Relaxed point defects in NiTe2K2 (Immm)

Each is one defect in a periodic cell, named by the atoms that it adds and removes. Nearby atoms may have rearranged, and its site needn't be the most stable one. Unless it was free, the lattice is the bulk crystal's, which may come from another functional.

One Te vacancy (K20Ni10Te19, charge +2), relaxed in r2SCAN+rVV10:
49
Lattice="-9.5519 -3.9186 -5.0959 -7.6415 0 10.1917 -1.9104 11.7559 5.0959" pbc="T T T"
K -9.51 0.009 -3.021
Ni -11.58 0.235 -0.104
Ni -7.508 0.236 -0.108
Te -5.554 1.691 -0.087
Te -9.55 6.116 -0.062
Te -5.883 -1.604 -0.007
Ni -3.803 -0.064 -0.019
Ni -11.469 7.753 0.02
Te -9.541 1.519 0.2
K -11.475 3.905 2.017
K -7.614 3.895 2.017
K -3.783 3.964 2.01
K -13.431 7.727 3.045
K -9.47 7.694 3.013
K -5.779 7.92 3.026
K -13.407 0.049 3.106
K -5.748 0.072 3.086
K -9.59 -0.068 3.18
Te -15.314 -2.328 5.137
Te -15.264 2.302 5.12
Te -11.455 2.319 5.088
Te -7.662 2.255 5.109
Te -3.661 2.327 5.122
Ni -5.74 3.872 5.084
Ni -13.371 3.991 5.097
Ni -9.543 3.967 5.088
Te -15.326 5.612 5.124
Te -7.603 5.567 5.099
Te -3.977 5.617 5.051
Te -11.44 5.662 5.067
Te -3.838 10.011 5.097
K -13.328 -0.006 7.035
K -9.564 -0.036 7.119
K -5.759 0.026 7.113
K -13.437 7.705 7.155
K -9.491 7.747 7.167
K -5.784 7.915 7.162
K -11.375 3.989 8.117
K -15.256 3.886 8.19
K -7.618 3.897 8.205
Te -13.397 9.438 10.129
Te -9.542 1.593 10.226
Te -13.355 6.132 10.226
Te -9.514 6.153 10.221
Ni -15.289 7.769 10.188
Ni -11.456 7.796 10.185
Ni -7.648 7.845 10.205
Te -9.572 9.481 10.171
K -9.547 7.802 13.26

One Te vacancy (K20Ni10Te19, charge +1, atomic moments summing to 0.9 μB), relaxed in r2SCAN+rVV10:
49
Lattice="-9.5519 -3.9186 -5.0959 -7.6415 0 10.1917 -1.9104 11.7559 5.0959" pbc="T T T"
K -9.519 -0.01 -3.023
Ni -11.58 0.153 -0.052
Ni -7.519 0.176 -0.053
Te -5.592 1.728 -0.051
Te -5.868 -1.685 -0.011
Ni -3.841 -0.052 -0.015
Te -9.549 6.126 -0.031
Ni -11.473 7.786 0.012
Te -9.552 1.539 0.105
K -11.469 3.906 2.017
K -7.623 3.882 2.012
K -3.799 3.964 2.049
K -13.439 7.733 3.045
K -9.471 7.709 3.016
K -5.77 7.908 3.042
K -13.398 0.034 3.066
K -9.572 -0.033 3.135
K -5.734 0.058 3.072
Te -15.312 -2.288 5.12
Te -3.704 2.221 5.106
Te -15.256 2.289 5.111
Te -11.448 2.305 5.094
Te -7.625 2.279 5.114
Ni -5.684 3.907 5.093
Ni -13.369 3.978 5.098
Ni -9.533 3.966 5.09
Te -15.322 5.593 5.113
Te -7.593 5.562 5.101
Te -11.446 5.668 5.078
Te -3.933 5.688 5.078
Te -3.839 10.042 5.082
K -13.333 0 7.076
K -9.559 -0.019 7.108
K -5.756 0.014 7.114
K -13.451 7.727 7.15
K -5.774 7.901 7.136
K -9.491 7.744 7.161
K -11.392 3.974 8.131
K -15.273 3.88 8.192
K -7.618 3.904 8.203
Te -13.389 9.465 10.141
Te -9.564 1.601 10.222
Te -13.365 6.149 10.211
Te -9.523 6.145 10.228
Ni -15.294 7.8 10.178
Ni -11.458 7.808 10.177
Ni -7.646 7.832 10.206
Te -9.565 9.488 10.158
K -9.537 7.814 13.269

One Ni vacancy (K20Ni9Te20, charge -2), loosely relaxed in r2SCAN+rVV10:
49
Lattice="-9.5519 -3.9186 -5.0959 -7.6415 0 10.1917 -1.9104 11.7559 5.0959" pbc="T T T"
K -9.528 -0.113 -3.128
Te -9.62 -1.731 -0.031
Te -5.849 -1.663 0.013
Ni -11.533 -0.062 -0.02
Ni -7.749 -0.011 0
Ni -3.955 -0.009 0.005
Te -9.673 1.644 -0.039
Te -5.843 1.648 0.032
Te -9.288 6.008 0.03
K -11.488 4.023 1.922
K -3.846 3.993 2.03
K -7.616 3.825 2.074
K -9.584 7.85 2.903
K -13.366 7.853 2.867
K -9.502 -0.007 3.042
K -5.847 7.772 3.035
K -5.702 -0.022 3.082
K -13.279 0.052 3.055
Te -11.436 2.264 5.049
Te -11.453 5.604 5.018
Te -15.023 -2.083 5.107
Te -3.885 2.211 5.092
Te -15.254 2.278 5.097
Ni -13.346 3.93 5.058
Ni -9.552 3.92 5.095
Ni -5.76 3.909 5.132
Te -15.221 5.626 5.098
Te -7.668 5.576 5.14
Te -3.851 5.561 5.095
Te -4.078 9.923 5.085
Te -7.652 2.235 5.171
K -9.602 7.846 7.147
K -5.824 7.785 7.135
K -13.402 7.863 7.107
K -13.259 0.065 7.155
K -9.52 -0.01 7.286
K -5.74 -0.013 7.323
K -11.487 4.014 8.115
K -15.255 3.843 8.157
K -7.615 3.815 8.268
Te -9.818 1.832 10.158
Te -13.256 6.193 10.155
Te -9.432 6.194 10.229
Ni -15.147 7.847 10.184
Ni -11.353 7.852 10.19
Ni -7.573 7.899 10.209
Te -13.254 9.504 10.177
Te -9.482 9.571 10.22
K -9.575 7.951 13.318

One Ni vacancy (K20Ni9Te20, charge -1, atomic moments summing to 0.7 μB), loosely relaxed in r2SCAN+rVV10:
49
Lattice="-9.5519 -3.9186 -5.0959 -7.6415 0 10.1917 -1.9104 11.7559 5.0959" pbc="T T T"
K -9.547 -0.047 -3.094
Te -9.541 -1.713 -0.025
Te -5.754 -1.666 0.012
Ni -11.463 -0.045 -0.014
Ni -7.652 -0.003 0.006
Ni -3.826 -0.013 0.014
Te -5.735 1.649 0.045
Te -9.588 1.654 -0.012
Te -9.332 5.978 0.022
K -11.477 3.954 1.965
K -3.862 4.019 2.037
K -7.607 3.801 2.076
K -9.574 7.838 2.931
K -13.364 7.855 2.906
K -13.3 0.068 3.047
K -5.818 7.752 3.036
K -9.527 0.001 3.06
K -5.72 -0.022 3.11
Te -11.464 5.601 5.017
Te -15.08 -2.066 5.107
Te -3.835 2.237 5.089
Te -15.289 2.281 5.096
Te -11.439 2.258 5.082
Ni -13.364 3.924 5.069
Ni -9.554 3.92 5.095
Ni -5.74 3.915 5.121
Te -15.267 5.603 5.099
Te -7.666 5.58 5.107
Te -3.814 5.557 5.092
Te -4.022 9.907 5.082
Te -7.642 2.24 5.171
K -9.577 7.839 7.129
K -5.803 7.771 7.14
K -13.385 7.863 7.079
K -13.287 0.086 7.155
K -9.53 0.002 7.259
K -5.741 -0.016 7.284
K -11.497 4.037 8.115
K -15.242 3.819 8.153
K -7.626 3.885 8.223
Te -13.369 6.189 10.144
Te -9.771 1.86 10.168
Te -9.515 6.186 10.203
Ni -11.453 7.842 10.182
Ni -15.278 7.852 10.176
Ni -7.639 7.884 10.203
Te -13.349 9.505 10.179
Te -9.562 9.551 10.215
K -9.556 7.885 13.286

One interstitial K atom (K21Ni10Te20, charge +1), relaxed in r2SCAN+rVV10:
51
Lattice="-9.5519 -3.9186 -5.0959 -7.6415 0 10.1917 -1.9104 11.7559 5.0959" pbc="T T T"
K -9.547 -0.057 -3.018
Ni -3.859 0.025 0.044
Te -5.802 1.663 0.044
Te -9.595 -1.677 0.064
Te -5.765 -1.643 0.06
Ni -11.528 -0.035 0.059
Ni -7.699 -0.005 0.053
Te -9.651 1.624 0.085
Te -9.564 6.189 0.092
Ni -11.472 7.846 0.064
K -11.496 3.93 2.004
K -7.661 3.913 2.041
K -3.832 3.888 2.046
K -13.172 -0.036 3.107
K -9.488 -0.016 3.131
K -5.741 0.021 3.112
K -5.892 7.835 3.148
K -2.337 7.829 3.122
K -13.402 7.877 3.115
K -9.6 7.861 3.138
Ni -13.36 3.947 4.903
Ni -9.573 3.929 4.99
Te -3.882 2.235 5.148
Te -15.223 2.28 5.12
Te -11.466 2.265 5.072
Te -7.691 2.252 5.147
Ni -5.784 3.902 5.135
Te -15.259 5.614 5.092
Te -11.477 5.615 5.055
Te -15.257 -2.275 5.173
Te -3.896 5.548 5.163
Te -7.694 5.581 5.156
Te -3.859 10.126 5.17
K -5.756 7.867 7.125
K -13.362 -0.05 7.163
K -9.569 -0.031 7.171
K -5.747 0.011 7.18
K -13.397 7.891 7.174
K -9.57 7.9 7.172
K -13.238 3.943 7.758
K -10.202 3.973 7.88
K -16.284 3.881 8.007
K -7.08 3.907 8.148
Te -9.56 1.666 10.243
Ni -7.604 7.862 10.17
Te -13.332 6.183 10.287
Te -9.47 6.198 10.302
Ni -15.263 7.826 10.261
Ni -11.422 7.835 10.263
Te -13.342 9.481 10.266
Te -9.519 9.506 10.267

One interstitial Ni atom (K20Ni11Te20, charge +2), relaxed in r2SCAN+rVV10:
51
Lattice="-9.5519 -3.9186 -5.0959 -7.6415 0 10.1917 -1.9104 11.7559 5.0959" pbc="T T T"
K -9.523 0.058 -3.048
K -11.453 -3.814 -2.133
Ni -3.816 0.043 -0.162
Te -9.522 -1.644 -0.017
Ni -11.457 -0.005 0.013
Te -5.72 1.702 0.008
Te -5.708 -1.619 0.073
Ni -7.627 0.029 0.052
Te -9.562 1.659 0.089
Te -9.622 6.216 0.074
K -11.496 3.894 2.043
K -3.831 3.941 2.014
K -7.644 3.904 2.054
K -9.543 -0.05 3.118
K -13.372 -0.015 3.08
K -5.726 0.028 3.099
K -5.746 7.84 3.101
K -9.505 7.906 3.082
Te -11.547 -2.288 4.991
Te -11.459 5.621 5.02
Te -15.363 -2.217 5.083
Te -3.821 2.255 5.087
Te -15.271 5.554 5.11
Te -7.613 5.598 5.074
Te -3.824 5.568 5.115
Te -3.846 10.107 5.132
Te -15.177 2.263 5.229
Ni -13.321 3.946 5.233
Ni -5.731 3.914 5.186
Ni -9.534 3.976 5.206
Te -11.407 2.305 5.299
Te -7.652 2.28 5.302
Ni -9.523 2.223 6.949
K -9.518 -0.72 7.03
K -13.387 7.838 7.067
K -9.546 7.809 7.073
K -13.328 -0.026 7.167
K -5.724 -0.012 7.155
K -5.715 7.852 7.167
K -15.34 3.948 8.25
K -11.642 4.209 8.234
K -7.484 4.234 8.263
Te -9.587 1.627 9.394
Ni -7.708 0.041 10.031
Te -9.481 9.413 10.071
Te -13.454 6.223 10.248
Ni -11.488 7.835 10.172
Ni -7.596 7.771 10.207
Ni -15.366 7.86 10.207
Te -9.561 6.167 10.256
K -9.519 7.798 13.306

One interstitial Ni atom (K20Ni11Te20, charge +1, atomic moments summing to 0.9 μB), relaxed in r2SCAN+rVV10:
51
Lattice="-9.5519 -3.9186 -5.0959 -7.6415 0 10.1917 -1.9104 11.7559 5.0959" pbc="T T T"
K -9.525 0.038 -3.063
K -11.449 -3.81 -2.141
Ni -3.818 0.023 -0.153
Te -9.535 -1.645 -0.003
Ni -11.464 0.001 0.007
Ni -7.631 0.026 0.048
Te -5.722 1.693 0.006
Te -5.719 -1.633 0.066
Te -9.562 1.668 0.067
Te -9.605 6.194 0.082
K -3.815 3.922 1.996
K -11.492 3.894 2.062
K -7.652 3.899 2.075
K -13.369 -0.013 3.077
K -9.539 -0.026 3.117
K -5.728 0.029 3.092
K -5.751 7.841 3.103
K -9.515 7.897 3.079
Te -11.533 -2.283 4.994
Te -11.455 5.629 5.038
Te -15.353 -2.226 5.075
Te -3.82 2.253 5.079
Te -15.279 5.58 5.105
Te -7.618 5.605 5.089
Te -3.825 5.578 5.107
Te -3.836 10.095 5.14
Te -15.183 2.267 5.216
Ni -5.727 3.919 5.169
Ni -13.333 3.958 5.188
Ni -9.535 3.967 5.17
Te -11.417 2.29 5.269
Te -7.649 2.263 5.295
Ni -9.543 2.233 6.982
K -9.526 -0.685 7.057
K -13.39 7.83 7.076
K -9.555 7.816 7.078
K -13.311 -0.019 7.166
K -5.74 -0.013 7.153
K -5.718 7.855 7.162
K -15.33 3.95 8.239
K -11.649 4.198 8.224
K -7.481 4.214 8.258
Te -9.581 1.665 9.494
Ni -7.69 0.022 10.042
Te -9.49 9.428 10.086
Te -9.554 6.168 10.24
Ni -11.481 7.836 10.176
Ni -7.598 7.786 10.203
Ni -15.353 7.855 10.203
Te -13.441 6.212 10.261
K -9.522 7.801 13.302

Te in place of one K atom (K19Ni10Te21, charge +1), relaxed in r2SCAN+rVV10:
50
Lattice="-9.5519 -3.9186 -5.0959 -7.6415 0 10.1917 -1.9104 11.7559 5.0959" pbc="T T T"
K -9.511 0.065 -3.101
Te -9.408 -1.633 -0.078
Ni -11.417 -0.054 -0.089
Ni -7.577 0.069 -0.025
Ni -3.749 0.089 0.012
Te -9.56 1.667 -0.021
Te -5.677 1.734 0.048
Te -5.643 -1.541 0.066
Te -9.44 6.173 0.155
Ni -11.357 7.842 0.426
K -11.462 3.913 1.951
K -3.797 3.964 2.03
K -7.606 3.867 2.102
Te -10.526 7.833 2.867
K -6.599 7.838 2.884
K -2.325 -0.003 3.002
K -13.318 -0.015 3.094
K -9.514 0.012 3.055
K -5.807 0.04 3.122
Ni -13.318 3.975 4.963
Te -11.339 5.583 4.96
Te -3.766 2.206 5.143
Te -15.188 2.288 5.089
Te -11.424 2.282 5.061
Ni -9.489 3.892 5.078
Te -3.809 5.508 5.118
Te -15.28 5.565 5.086
Te -3.775 10.155 5.098
Te -7.613 2.204 5.216
Ni -5.685 3.833 5.187
Te -7.563 5.487 5.165
Te -15.157 -2.245 5.329
K -13.254 7.809 7.024
K -9.44 7.842 7.018
K -9.555 -0.049 7.112
K -5.695 7.831 7.062
K -13.272 0.075 7.175
K -5.699 -0.014 7.251
K -11.393 3.909 8.125
K -15.313 3.909 8.168
K -7.54 3.91 8.232
Te -9.503 6.148 10.122
Te -13.328 6.167 10.073
Ni -15.229 7.84 10.124
Ni -11.415 7.81 10.099
Te -13.306 9.481 10.077
Te -9.448 1.681 10.195
Ni -7.602 7.802 10.173
Te -9.511 9.47 10.173
K -9.776 7.802 13.215

Te in place of one K atom (K19Ni10Te21, charge -1), loosely relaxed in r2SCAN+rVV10:
50
Lattice="-9.5519 -3.9186 -5.0959 -7.6415 0 10.1917 -1.9104 11.7559 5.0959" pbc="T T T"
K -9.578 0.075 -3.038
Ni -3.86 0.107 -0.054
Te -9.618 -1.441 0.028
Ni -11.535 0.164 0.01
Te -5.768 1.809 0.033
Te -9.716 1.902 0.011
Te -9.598 6.181 -0.008
Ni -7.775 0.297 0.05
Te -5.921 -1.3 0.196
K -3.804 3.92 2.026
K -11.647 3.918 2.055
K -7.72 4.045 2.057
K -5.401 7.849 2.776
K -12.215 7.833 2.868
K -13.463 -0.032 2.996
K -9.543 0.092 3.052
K -5.486 0.124 3.163
Te -8.369 7.882 4.028
Te -11.5 -2.254 4.911
Te -15.37 2.191 5.038
Ni -5.731 3.788 5.048
Te -15.285 5.533 4.995
Te -3.972 5.644 5.031
Te -3.933 10.103 5.027
Te -15.342 -2.316 5.074
Te -11.625 2.061 5.123
Te -7.622 2.114 5.132
Te -3.698 2.252 5.075
Ni -13.449 3.802 5.091
Te -11.504 5.386 5.148
Ni -9.668 3.635 5.159
Te -7.776 5.214 5.259
K -13.408 7.781 6.976
K -5.95 7.857 6.995
K -5.673 -0.056 7.098
K -9.6 -0.009 7.076
K -9.801 7.835 7.132
K -13.471 -0.193 7.157
K -15.31 3.917 8.101
K -11.469 3.836 8.168
K -7.674 3.787 8.265
Te -13.394 6.152 10.045
Ni -7.695 -0.026 10.056
Ni -15.317 7.821 10.112
Ni -11.494 7.838 10.076
Ni -7.68 7.825 10.147
Te -9.579 9.516 10.138
Te -9.562 1.685 10.182
Te -9.591 6.172 10.195
K -9.55 7.944 13.226

Te in place of one K atom (K19Ni10Te21, charge -3), loosely relaxed in r2SCAN+rVV10:
50
Lattice="-9.5519 -3.9186 -5.0959 -7.6415 0 10.1917 -1.9104 11.7559 5.0959" pbc="T T T"
K -9.436 -0.198 -3.03
Te -9.544 -1.519 0.033
Te -5.697 -1.502 0.121
Ni -11.478 0.106 0.095
Ni -7.639 0.127 0.104
Te -9.596 1.765 0.062
Te -5.746 1.785 0.1
Ni -3.808 0.144 0.15
K -7.795 4.134 2.014
K -3.806 3.927 2.115
K -11.412 4.112 2.058
K -13.355 0.01 3.025
K -9.541 0.037 3.12
K -13.002 7.855 3.127
K -6.099 7.861 3.123
K -5.593 0.062 3.151
Te -9.547 7.85 3.236
Te -15.283 -2.29 4.746
Te -15.354 2.126 5.141
Te -7.624 2.165 5.12
Te -3.698 2.194 5.135
Te -7.674 5.425 5.072
Te -15.244 5.524 5.076
Te -3.932 5.667 5.139
Te -11.505 2.106 5.227
Ni -13.396 3.764 5.215
Ni -9.586 3.768 5.169
Ni -5.72 3.816 5.161
Te -11.504 5.408 5.16
Te -3.876 10.113 5.179
K -9.567 7.81 6.799
K -5.69 -0.053 6.92
K -13.359 7.785 7.145
K -13.551 -0.296 7.181
K -9.534 -0.049 7.218
K -5.788 7.809 7.151
K -15.268 3.883 8.135
K -11.462 3.846 8.236
K -7.657 3.89 8.16
Te -17.211 6.153 9.856
Ni -7.637 -0.005 10.092
Te -9.563 6.165 10.121
Ni -15.292 7.812 10.06
Ni -7.652 7.802 10.149
Te -9.561 9.468 10.054
Te -9.489 1.756 10.239
Te -13.361 6.137 10.226
Ni -11.477 7.824 10.152
Te -13.379 9.503 10.207
K -9.707 7.836 13.231

Te in place of one K atom (K19Ni10Te21, charge -2, atomic moments summing to 0.8 μB), relaxed in r2SCAN+rVV10:
50
Lattice="-9.5519 -3.9186 -5.0959 -7.6415 0 10.1917 -1.9104 11.7559 5.0959" pbc="T T T"
K -9.521 -0.042 -3.044
Te -9.561 6.163 -0.108
Te -5.834 -1.559 0.014
Te -9.597 -1.451 0.031
Ni -3.837 0.07 -0.029
Ni -11.537 0.16 0.031
Te -9.626 1.788 0.032
Te -5.73 1.75 0.005
Ni -7.675 0.158 0.059
K -11.509 3.972 2.027
K -7.693 3.958 2.031
K -3.809 3.929 2.08
K -13.382 -0.029 3.007
K -12.998 7.848 3.015
K -6.166 7.801 3.018
K -5.589 0.05 3.072
K -9.528 0.054 3.102
Te -9.606 7.81 3.837
Te -15.285 -2.323 5.001
Te -15.247 5.575 5.026
Te -7.577 2.125 5.129
Te -15.343 2.177 5.081
Te -11.501 2.151 5.134
Te -3.668 2.18 5.078
Ni -13.384 3.837 5.054
Ni -5.667 3.76 5.123
Te -7.619 5.354 5.12
Te -11.367 5.457 5.107
Te -3.983 5.663 5.085
Te -3.896 10.078 5.07
Ni -9.536 3.736 5.159
K -13.458 -0.092 7.118
K -9.561 -0.023 7.14
K -5.65 -0.035 7.06
K -13.311 7.799 7.066
K -5.812 7.844 7.084
K -9.549 7.833 7.196
K -15.316 3.908 8.118
K -7.622 3.837 8.183
K -11.444 3.869 8.189
Te -13.349 6.135 10.144
Ni -15.278 7.803 10.099
Te -13.371 9.492 10.143
Te -9.519 1.712 10.191
Te -9.536 6.166 10.232
Ni -11.458 7.823 10.186
Ni -7.635 7.834 10.191
Te -9.549 9.501 10.203
K -9.707 7.843 13.283
Ni -9.573 11.729 15.21

K in place of one Te atom (K21Ni10Te19, charge +1), relaxed in r2SCAN+rVV10:
50
Lattice="-9.5519 -3.9186 -5.0959 -7.6415 0 10.1917 -1.9104 11.7559 5.0959" pbc="T T T"
Te -9.53 6.145 -0.124
Te -5.957 -1.706 -0.014
Ni -3.881 -0.068 -0.038
Ni -11.575 0.198 0.016
Ni -7.517 0.282 -0.017
Te -9.572 1.612 0.002
Te -5.567 1.779 -0.024
K -9.509 -2.195 0.094
K -7.628 3.838 1.984
K -11.443 3.952 1.996
K -3.786 3.95 2.12
K -13.624 7.595 2.919
K -9.267 7.559 2.894
K -5.808 0.083 3.035
K -5.723 7.951 3.042
K -13.376 0.024 3.052
K -9.61 0.189 3.169
Te -11.466 -2.258 5.017
Te -3.832 10.048 4.997
Te -15.323 -2.259 5.129
Te -3.608 2.172 5.126
Te -7.631 2.328 5.124
Te -15.221 2.353 5.065
Te -11.463 2.42 5.116
Ni -5.614 3.88 5.118
Ni -13.377 4.092 5.093
Ni -9.518 4.062 5.104
Te -15.401 5.605 5.101
Te -7.496 5.559 5.079
Te -3.901 5.705 5.12
Te -11.438 5.825 5.081
Ni -1.92 11.717 5.072
K -13.342 0.025 7.113
K -9.585 0.023 7.081
K -17.143 0.121 7.07
K -5.825 0.063 7.091
K -5.725 7.948 7.092
K -13.65 7.555 7.283
K -9.255 7.566 7.256
K -15.275 3.842 8.201
K -7.615 3.911 8.205
K -11.427 4.011 8.163
Te -9.603 9.486 10.096
Te -9.579 1.583 10.214
Ni -15.295 7.844 10.181
Ni -11.484 7.809 10.177
Ni -7.675 7.821 10.197
Te -9.562 6.13 10.265
Te -13.395 6.159 10.315
K -9.543 7.831 13.246

K in place of one Te atom (K21Ni10Te19, charge +2, atomic moments summing to 0.9 μB), loosely relaxed in r2SCAN+rVV10:
50
Lattice="-9.5519 -3.9186 -5.0959 -7.6415 0 10.1917 -1.9104 11.7559 5.0959" pbc="T T T"
Ni -11.615 0.242 -0.131
Ni -7.475 0.281 -0.09
Te -5.525 1.775 -0.067
Te -9.545 6.131 -0.136
Te -5.95 -1.695 -0.03
Ni -3.859 -0.069 -0.046
Te -9.545 1.521 0.147
K -9.514 -2.173 0.316
K -7.613 3.884 1.991
K -11.469 3.983 2.008
K -3.812 3.962 2.066
K -13.587 7.605 2.94
K -9.298 7.564 2.893
K -5.801 0.083 3.048
K -5.741 7.967 3.022
K -13.398 0.057 3.064
K -9.614 0.159 3.302
Te -3.839 10.048 5.007
Te -15.324 -2.277 5.125
Te -3.596 2.177 5.131
Te -7.629 2.34 5.122
Te -15.221 2.359 5.074
Te -11.468 2.429 5.114
Ni -5.62 3.877 5.103
Ni -13.379 4.103 5.089
Ni -9.523 4.063 5.097
Te -7.505 5.545 5.077
Te -15.409 5.612 5.079
Te -11.434 5.827 5.087
Te -3.971 5.758 5.093
Ni -1.923 11.705 5.071
K -13.316 0.015 7.042
K -9.579 0.013 7.086
K -17.113 0.106 7.068
K -5.823 0.062 7.075
K -5.735 7.954 7.1
K -13.668 7.504 7.272
K -9.232 7.532 7.275
K -15.26 3.869 8.183
K -7.615 3.911 8.225
K -11.398 4.034 8.151
Te -13.39 9.469 10.078
Te -9.604 9.478 10.083
Te -9.574 1.581 10.225
Ni -15.303 7.813 10.164
Ni -11.483 7.796 10.159
Ni -7.674 7.821 10.2
Te -13.39 6.146 10.307
Te -9.552 6.126 10.288
K -9.561 7.849 13.243

K in place of one Ni atom (K21Ni9Te20, charge -1), relaxed in r2SCAN+rVV10:
50
Lattice="-9.5519 -3.9186 -5.0959 -7.6415 0 10.1917 -1.9104 11.7559 5.0959" pbc="T T T"
K -9.522 -0.059 -3.124
K -11.677 -3.881 -2.174
Te -9.662 -1.73 -0.102
Ni -11.563 -0.048 -0.056
Ni -7.813 -0.004 0.022
Ni -4.039 -0.001 0.026
Te -9.717 1.655 -0.042
Te -5.923 -1.639 0.075
Te -5.923 1.64 0.12
Te -9.041 5.852 0.109
K -11.541 3.981 1.885
K -3.9 4.05 2.042
K -7.662 3.702 2.214
K -9.453 -0.021 3.015
K -13.203 0.092 3.004
K -5.903 7.669 2.955
K -9.436 7.865 3.025
K -5.756 -0.023 3.15
Te -11.433 5.626 4.893
Te -11.415 2.262 4.999
Ni -13.311 3.932 5.016
Te -4.332 9.766 5.026
Te -3.911 2.234 5.079
Te -15.211 2.276 5.111
Ni -9.552 3.919 5.095
Te -15.19 5.606 5.105
Te -3.894 5.563 5.078
Te -14.772 -1.925 5.166
Ni -5.793 3.906 5.173
Te -7.689 5.577 5.19
Te -7.671 2.211 5.299
K -13.345 7.862 7.034
K -9.678 -0.025 7.158
K -13.206 0.175 7.233
K -5.902 7.747 7.183
K -9.65 7.863 7.175
K -11.441 4.134 7.978
K -15.206 3.792 8.145
K -7.563 3.862 8.304
K -7.64 0.003 10.146
Te -10.063 1.989 10.088
Te -13.179 6.203 10.063
Te -13.181 9.478 10.108
Te -9.387 6.186 10.232
Ni -15.066 7.842 10.16
Ni -11.289 7.846 10.166
Ni -7.54 7.89 10.246
Te -9.441 9.572 10.295
K -7.414 11.72 12.354
K -9.585 7.897 13.314

Ni in place of one Te atom (K20Ni11Te19, charge +1, atomic moments summing to 1.1 μB), relaxed in r2SCAN+rVV10:
50
Lattice="-9.5519 -3.9186 -5.0959 -7.6415 0 10.1917 -1.9104 11.7559 5.0959" pbc="T T T"
K -9.554 -0.009 -3.1
Te -5.972 -1.714 -0.007
Ni -9.556 -1.191 -0.008
Ni -3.93 -0.069 -0.006
Ni -11.408 0.088 -0.008
Ni -7.7 0.097 -0.012
Te -9.561 1.683 -0.013
Te -5.732 1.677 -0.016
Te -9.577 6.142 -0.015
K -11.494 3.934 2.034
K -7.64 3.917 2.016
K -3.826 3.941 2.029
K -9.528 7.745 3.032
K -5.777 7.875 3.047
K -13.385 -0.006 3.086
K -9.537 0.008 3.094
K -5.684 -0.003 3.069
K -13.336 7.765 3.064
Te -15.348 -2.293 5.098
Te -3.608 2.209 5.095
Te -15.241 2.276 5.099
Te -11.411 2.288 5.105
Te -7.549 2.253 5.091
Ni -9.481 3.934 5.095
Ni -5.612 3.882 5.1
Ni -13.34 3.952 5.096
Te -7.539 5.541 5.095
Te -15.274 5.584 5.092
Te -11.403 5.616 5.097
Te -3.814 5.619 5.104
Te -3.909 10.047 5.089
Ni -1.969 11.703 5.097
K -13.357 -0.015 7.089
K -9.53 -0.026 7.091
K -5.697 -0.015 7.113
K -13.347 7.774 7.139
K -5.786 7.87 7.128
K -9.539 7.754 7.154
K -15.275 3.934 8.159
K -11.455 3.941 8.166
K -7.653 3.898 8.186
Te -9.636 1.58 10.2
Te -13.379 6.166 10.205
Te -9.53 6.159 10.215
Ni -15.313 7.816 10.183
Ni -11.464 7.821 10.179
Ni -7.627 7.833 10.192
Te -13.397 9.48 10.157
Te -9.554 9.49 10.154
K -9.577 7.868 13.244

Ni in place of one K atom (K19Ni11Te20, charge +1, atomic moments summing to 1.8 μB), loosely relaxed in r2SCAN+rVV10:
50
Lattice="-9.5519 -3.9186 -5.0959 -7.6415 0 10.1917 -1.9104 11.7559 5.0959" pbc="T T T"
Ni -9.543 -3.866 -4.885
K -9.525 -0.021 -3.086
Te -9.58 1.772 -0.068
Te -5.748 -1.569 0.039
Te -9.548 -1.526 0.029
Ni -3.795 0.021 -0.013
Ni -11.483 0.108 -0.014
Ni -7.638 0.123 0.028
Te -5.672 1.705 -0.035
Te -9.558 6.484 1.07
K -11.6 3.739 1.979
K -7.504 3.754 2.011
K -3.75 3.956 1.99
K -13.376 0.023 3.039
K -13.001 7.913 3.046
K -6.147 7.878 3.049
K -5.588 0.044 3.086
K -9.499 0.057 3.059
Ni -9.533 5.857 3.469
Ni -13.372 3.898 5.048
Te -11.47 5.54 5.046
Te -3.937 5.611 5.028
Te -15.265 -2.254 5.052
Te -11.472 2.222 5.112
Te -7.626 2.205 5.146
Te -15.289 2.27 5.104
Te -3.775 2.297 5.086
Ni -9.556 3.874 5.077
Ni -5.747 3.881 5.062
Te -7.657 5.541 5.109
Te -15.247 5.605 5.121
Te -3.783 10.103 5.121
K -9.569 7.93 6.967
K -13.418 -0.045 7.134
K -9.588 -0.035 7.132
K -13.344 7.889 7.095
K -5.767 7.935 7.131
K -5.741 -0.079 7.2
K -15.294 3.932 8.187
K -11.462 3.941 8.158
K -7.613 3.912 8.179
Te -9.546 1.688 10.124
Te -9.531 6.211 10.072
Ni -11.461 7.848 10.124
Te -9.554 9.515 10.146
Te -13.385 6.186 10.179
Ni -7.629 7.87 10.171
Te -13.362 9.505 10.151
Ni -15.274 7.865 10.352
K -9.746 7.787 13.191
